Relaxed structures: BaMn2As2O

In BaMn2As2O, every As atom was replaced by P, Sb or Bi. Each began in the structure of BaMn2As2O, and the atoms and the lattice relaxed within its symmetry.

BaMn2Bi2O (P4/mmm), spin-polarized, unstable to distortion according to a learned potential, relaxed in r2SCAN (VASP):
{"group": "P4/mmm", "cell": {"a": 4.085, "c": 8.789}, "sites": [["Ba", "1a", 0, 0, 0], ["Bi", "2h", 0.5, 0.5, 0.2552], ["Mn", "2e", 0, 0.5, 0.5], ["O", "1b", 0, 0, 0.5]]}

BaMn2Sb2O (P4/mmm), held on the lattice of BaMn2As2O, spin-polarized, relaxed in PBEsol (our DFT code) (doubtful):
{"group": "P4/mmm", "cell": {"a": 4.039, "c": 6.504}, "sites": [["Ba", "1a", 0, 0, 0], ["Mn", "2e", 0, 0.5, 0.5], ["O", "1b", 0, 0, 0.5], ["Sb", "2h", 0.5, 0.5, 0.2421]]}
